Relaxed surfaces of HfTa5C5 (Cm)

Miller indices refer to the conventional cell with roughly a = 5.5 Å, b = 9.5 Å, c = 5.5 Å, beta = 109.5°. A slab's termination, or an adsorbate's site, needn't be the most stable one. Unless it was free, the lattice is the bulk crystal's, which may come from another functional.

A (131) slab (25 C, 5 Hf and 25 Ta atoms), relaxed in r2SCAN with the first 11 atoms held:
55
Lattice="7.0812 0 0 2.8052 8.4636 0 0 0 24.1336" pbc="T T F"
Ta 5.718 2.767 12.043
C 6.351 4.937 12.043
Ta 7.096 7.068 11.981
C 4.966 0.702 12.085
Hf 2.801 1.352 12.069
C 7.75 2.124 12.071
Ta 8.401 4.286 12.107
Ta 4.255 5.731 12.072
C 2.112 6.345 12.088
C 4.925 7.743 12.075
Ta 9.845 8.444 12.152
C 4.96 0.684 7.542
C 0.741 2.139 7.473
C 9.149 6.331 7.489
C 4.971 7.724 7.481
Hf 5.646 2.74 7.625
C 3.52 3.567 7.569
Ta 0.045 0.017 7.723
Ta 2.783 1.375 7.715
Ta 1.506 4.178 7.718
Ta 4.1 5.758 7.734
Ta 7.128 7.173 7.747
C 2.837 1.413 9.805
C 5.666 2.823 9.825
Ta 3.569 3.526 9.782
C 1.408 4.2 9.831
C 4.246 5.631 9.848
C 7.021 7.072 9.836
Ta 4.948 7.742 9.833
Ta 4.925 0.758 9.895
Ta 7.779 2.139 9.873
Ta 6.337 4.907 9.906
Hf 2.094 6.314 9.877
Ta 0.713 2.117 14.218
C 0.004 0.001 14.304
Ta 4.962 0.744 14.27
C 2.831 1.41 14.327
C 5.632 2.809 14.312
C 1.409 4.237 14.316
Hf 6.333 4.925 14.27
C 4.182 5.649 14.3
Ta 2.131 6.34 14.261
Ta 4.889 7.781 14.314
Ta 3.489 3.519 14.353
Ta 2.93 1.32 16.424
Ta 5.518 2.886 16.426
Ta 8.496 4.366 16.405
Ta 4.275 5.669 16.415
Ta 7.017 7.046 16.434
Hf 9.827 8.395 16.508
C 4.927 0.746 16.641
C 3.478 3.515 16.578
C 9.169 6.326 16.607
C 6.362 4.897 16.68
C 4.942 7.79 16.669

A (10-1) slab (25 C, 5 Hf and 25 Ta atoms), relaxed in r2SCAN with the first 11 atoms held:
55
Lattice="6.3303 0 0 0 9.5161 0 0 0 24.0729" pbc="T T F"
Ta 0.003 0 11.958
C 4.771 1.588 12.05
Ta 3.128 3.083 12.024
Ta 3.128 6.433 12.024
C 4.771 7.928 12.05
Hf 3.164 0 12.115
C 1.563 1.606 12.052
Ta 0.039 3.095 12.082
C 1.589 4.758 12.067
Ta 0.039 6.421 12.082
C 1.563 7.91 12.052
C 1.601 1.674 7.486
C 4.745 4.758 7.513
C 1.601 7.842 7.486
Hf 0.017 0 7.629
C 4.723 1.622 7.553
C 4.723 7.895 7.553
Ta 3.237 3.079 7.739
Ta 6.249 3.098 7.718
Ta 3.237 6.437 7.739
Ta 6.249 6.418 7.718
Ta 3.141 0 7.814
C 0.002 0 9.821
Ta 1.57 1.618 9.821
C 6.309 3.138 9.819
C 3.189 3.16 9.822
Ta 4.741 4.758 9.782
C 3.189 6.356 9.822
C 6.309 6.379 9.819
Ta 1.57 7.898 9.821
Ta 4.781 1.614 9.881
Hf 1.579 4.758 9.902
Ta 4.781 7.902 9.881
Ta 4.727 1.638 14.219
Ta 1.587 4.758 14.174
Ta 4.727 7.879 14.219
C 3.181 0 14.301
Ta 1.593 1.617 14.279
C 3.146 3.131 14.277
C 0.023 3.163 14.28
Hf 4.751 4.758 14.285
C 0.023 6.354 14.28
C 3.146 6.385 14.277
Ta 1.593 7.899 14.279
Ta 3.147 0 16.383
Ta 3.236 3.108 16.384
Ta 6.265 3.075 16.372
Ta 3.236 6.408 16.384
Ta 6.265 6.442 16.372
Hf 0.024 0 16.461
C 4.724 1.621 16.561
C 1.611 1.668 16.636
C 4.759 4.758 16.605
C 1.611 7.848 16.636
C 4.724 7.895 16.561
